Relaxed structures: R3m MoS2(0001) on Fd-3m Ge(100)

9 cells of MoS2(0001) on 5 of Ge(100), with [10-10] along [001]; the film is strained by +2.8% and −1.1% in the plane and +0.0% along its normal. The learned potential PET-MAD placed the film on the substrate, for up to three pairs of terminations. DFT then relaxed up to 6 Å on each side of the interface, with the rest of the substrate held and the rest of the film rigid, and the same atoms of each slab alone.

The interface (80 Ge, 10 H, 36 Mo and 72 S atoms), relaxed in r2SCAN+rVV10:
198
Lattice="4.0008 4.0008 0 -12.0024 8.0016 0 0 0 60.48" pbc="T T F"
H -2.807 2.016 7.27
H -1.188 2.007 7.275
H 1.194 2.016 7.27
H -6.807 6.016 7.27
H -5.189 6.008 7.275
H -2.807 6.016 7.27
H -1.188 6.008 7.275
H -9.19 10.009 7.275
H -6.807 10.017 7.27
H -5.189 10.009 7.275
Ge 0.005 2.009 8.214
Ge -7.996 6.01 8.214
Ge -3.996 6.01 8.214
Ge 0.005 6.01 8.214
Ge -7.996 10.011 8.214
Ge 0.003 0.008 9.592
Ge -3.997 4.009 9.592
Ge 0.003 4.009 9.592
Ge -7.998 8.01 9.592
Ge -3.997 8.01 9.592
Ge -5.998 4.005 11.001
Ge -1.997 4.005 11.001
Ge 2.004 4.005 11.001
Ge -9.999 8.006 11.001
Ge -5.998 8.006 11.001
Ge -1.999 2.005 12.422
Ge 2.001 2.005 12.422
Ge -6 6.005 12.422
Ge -1.999 6.005 12.422
Ge -6 10.006 12.422
Ge 0 2 13.839
Ge -8.002 6.001 13.839
Ge -4.001 6.001 13.839
Ge 0 6.001 13.839
Ge -8.002 10.002 13.839
Ge 0 0 15.253
Ge -4.001 4.001 15.253
Ge 0 4.001 15.253
Ge -8.002 8.002 15.253
Ge -4.001 8.002 15.253
Ge -6.001 4.001 16.668
Ge -2 4.001 16.668
Ge 2 4.001 16.668
Ge -10.002 8.002 16.668
Ge -6.001 8.002 16.668
Ge -2 2 18.082
Ge 2 2 18.082
Ge -6.001 6.001 18.082
Ge -2 6.001 18.082
Ge -6.001 10.002 18.082
Ge 0 2 19.497
Ge -8.002 6.001 19.497
Ge -4.001 6.001 19.497
Ge 0 6.001 19.497
Ge -8.002 10.002 19.497
Ge 0 0 20.911
Ge -4.001 4.001 20.911
Ge 0 4.001 20.911
Ge -8.002 8.002 20.911
Ge -4.001 8.002 20.911
Ge -6.001 4.001 22.326
Ge -2 4.001 22.326
Ge 2 4.001 22.326
Ge -10.002 8.002 22.326
Ge -6.001 8.002 22.326
Ge -2 2 23.74
Ge 2 2 23.74
Ge -6.001 6.001 23.74
Ge -2 6.001 23.74
Ge -6.001 10.002 23.74
Ge -4.005 5.979 25.119
Ge 0.006 6.04 25.138
Ge -7.994 10.018 25.11
Ge -0.005 2.002 25.203
Ge -8.01 6.025 25.193
Ge -4.053 7.948 26.531
Ge -4.031 4.026 26.577
Ge -0.009 4.074 26.574
Ge -8.012 8.088 26.589
Ge -8.02 11.941 26.595
Ge -2.028 4.114 27.994
Ge 1.989 4.081 28.046
Ge -10.007 8.003 28.017
Ge -2.066 7.951 27.966
Ge -5.99 8.09 28.031
Ge 1.134 2.029 29.139
Ge -6.778 6 29.075
Ge -1.453 2.118 29.356
Ge -1.373 6.053 29.373
Ge -5.367 10.053 29.44
S -5.85 5.474 31.627
S -2.674 6.301 31.629
S -1.362 0.961 31.737
S 1.73 1.885 31.716
S -3.553 3.181 31.655
S -0.466 4.06 31.696
S -8.07 7.666 31.706
S -4.956 8.558 31.686
S -7.17 10.751 31.719
Mo -5.366 3.655 33.174
Mo -2.256 4.522 33.213
Mo 0.851 5.417 33.248
Mo -7.615 5.867 33.22
Mo -4.501 6.747 33.215
Mo -0.056 2.297 33.274
Mo 3.056 3.178 33.326
Mo -9.845 8.072 33.256
Mo -6.716 8.976 33.26
S -5.813 5.419 34.741
S -2.69 6.333 34.726
S -1.388 0.984 34.833
S 1.723 1.843 34.825
S -3.608 3.222 34.758
S -0.497 4.105 34.795
S -8.044 7.631 34.793
S -4.913 8.519 34.778
S -7.141 10.747 34.831
S 0.439 0.575 37.86
S -1.783 2.798 37.86
S 1.329 3.687 37.86
S -4.006 5.021 37.86
S -0.894 5.91 37.86
S -9.34 6.354 37.86
S -6.229 7.243 37.86
S -3.117 8.132 37.86
S -8.451 9.466 37.86
Mo -1.345 1.013 39.409
Mo 1.766 1.902 39.409
Mo -3.568 3.236 39.409
Mo -0.456 4.125 39.409
Mo -5.791 5.459 39.409
Mo -2.679 6.348 39.409
Mo -8.013 7.681 39.409
Mo -4.902 8.57 39.409
Mo -7.124 10.793 39.409
S 0.44 0.575 40.956
S -1.783 2.797 40.956
S 1.329 3.687 40.956
S -4.005 5.02 40.956
S -0.894 5.909 40.956
S -9.34 6.354 40.956
S -6.228 7.243 40.956
S -3.116 8.132 40.956
S -8.451 9.466 40.956
S -0.005 2.353 44.065
S 3.107 3.242 44.065
S -5.339 3.687 44.065
S -2.228 4.576 44.065
S 0.884 5.465 44.065
S -7.562 5.91 44.065
S -4.45 6.799 44.065
S -9.785 8.132 44.065
S -6.673 9.021 44.065
Mo 0.433 0.569 45.613
Mo -1.79 2.792 45.613
Mo 1.322 3.681 45.613
Mo -4.013 5.014 45.613
Mo -0.901 5.903 45.613
Mo -9.347 6.348 45.613
Mo -6.235 7.237 45.613
Mo -3.124 8.126 45.613
Mo -8.458 9.46 45.613
S -0.005 2.353 47.161
S 3.107 3.242 47.161
S -5.339 3.687 47.161
S -2.227 4.576 47.161
S 0.884 5.465 47.161
S -7.562 5.909 47.161
S -4.45 6.798 47.161
S -9.784 8.132 47.161
S -6.673 9.021 47.161
S -1.322 1.045 50.194
S 1.79 1.934 50.194
S -3.544 3.268 50.194
S -0.433 4.157 50.194
S -5.767 5.491 50.194
S -2.655 6.38 50.194
S -7.99 7.713 50.194
S -4.878 8.602 50.194
S -7.101 10.825 50.194
Mo 0.004 2.37 51.74
Mo 3.116 3.26 51.74
Mo -5.33 3.704 51.74
Mo -2.218 4.593 51.74
Mo 0.893 5.482 51.74
Mo -7.553 5.927 51.74
Mo -4.441 6.816 51.74
Mo -9.776 8.149 51.74
Mo -6.664 9.039 51.74
S -1.321 1.044 53.288
S 1.79 1.933 53.288
S -3.544 3.267 53.288
S -0.432 4.156 53.288
S -5.767 5.49 53.288
S -2.655 6.379 53.288
S -7.989 7.712 53.288
S -4.878 8.601 53.288
S -7.1 10.824 53.288

The strained slab of R3m MoS2(0001) alone (36 Mo and 72 S atoms), relaxed in r2SCAN+rVV10:
108
Lattice="4.0008 4.0008 0 -12.0024 8.0016 0 0 0 35.84" pbc="T T F"
S -1.401 1.019 7.139
S 1.711 1.908 7.139
S -3.623 3.242 7.139
S -0.511 4.131 7.138
S -5.846 5.465 7.139
S -2.734 6.354 7.139
S -8.069 7.687 7.139
S -4.957 8.577 7.139
S -7.179 10.799 7.139
Mo -0.075 2.346 8.687
Mo 3.037 3.235 8.686
Mo -5.409 3.679 8.687
Mo -2.297 4.568 8.686
Mo 0.814 5.457 8.687
Mo -7.632 5.902 8.687
Mo -4.52 6.791 8.687
Mo -9.855 8.124 8.687
Mo -6.743 9.014 8.687
S -1.401 1.02 10.234
S 1.711 1.909 10.234
S -3.623 3.243 10.234
S -0.512 4.132 10.234
S -5.847 5.466 10.234
S -2.735 6.354 10.234
S -8.069 7.688 10.234
S -4.958 8.578 10.233
S -7.18 10.8 10.234
S 0.389 0.59 13.274
S -1.834 2.812 13.274
S 1.278 3.701 13.274
S -4.057 5.035 13.274
S -0.945 5.924 13.274
S -9.391 6.369 13.274
S -6.279 7.258 13.274
S -3.168 8.147 13.274
S -8.502 9.48 13.274
Mo -1.396 1.028 14.823
Mo 1.715 1.917 14.823
Mo -3.619 3.25 14.823
Mo -0.507 4.139 14.823
Mo -5.842 5.473 14.823
Mo -2.73 6.362 14.823
Mo -8.064 7.696 14.823
Mo -4.952 8.585 14.823
Mo -7.175 10.807 14.823
S 0.389 0.589 16.37
S -1.834 2.812 16.37
S 1.278 3.701 16.37
S -4.056 5.035 16.37
S -0.944 5.924 16.37
S -9.391 6.368 16.37
S -6.279 7.257 16.37
S -3.167 8.146 16.37
S -8.502 9.48 16.37
S -0.056 2.368 19.479
S 3.056 3.257 19.479
S -5.39 3.701 19.479
S -2.279 4.59 19.479
S 0.833 5.479 19.479
S -7.613 5.924 19.479
S -4.501 6.813 19.479
S -9.836 8.147 19.479
S -6.724 9.036 19.479
Mo 0.382 0.583 21.027
Mo -1.841 2.806 21.027
Mo 1.271 3.695 21.027
Mo -4.063 5.029 21.027
Mo -0.952 5.918 21.027
Mo -9.398 6.362 21.027
Mo -6.286 7.251 21.027
Mo -3.174 8.14 21.027
Mo -8.509 9.474 21.027
S -0.055 2.367 22.575
S 3.056 3.256 22.575
S -5.39 3.701 22.575
S -2.278 4.59 22.575
S 0.834 5.479 22.575
S -7.612 5.924 22.575
S -4.501 6.813 22.575
S -9.835 8.146 22.575
S -6.723 9.035 22.575
S -1.372 1.06 25.608
S 1.739 1.949 25.608
S -3.595 3.282 25.608
S -0.483 4.171 25.608
S -5.818 5.505 25.608
S -2.706 6.394 25.608
S -8.04 7.727 25.608
S -4.929 8.617 25.608
S -7.151 10.839 25.608
Mo -0.047 2.385 27.154
Mo 3.065 3.274 27.154
Mo -5.381 3.718 27.154
Mo -2.269 4.607 27.154
Mo 0.843 5.497 27.154
Mo -7.604 5.941 27.154
Mo -4.492 6.83 27.154
Mo -9.826 8.164 27.154
Mo -6.715 9.053 27.154
S -1.372 1.058 28.701
S 1.74 1.948 28.701
S -3.595 3.281 28.701
S -0.483 4.17 28.701
S -5.817 5.504 28.701
S -2.706 6.393 28.701
S -8.04 7.726 28.701
S -4.928 8.616 28.701
S -7.151 10.838 28.701
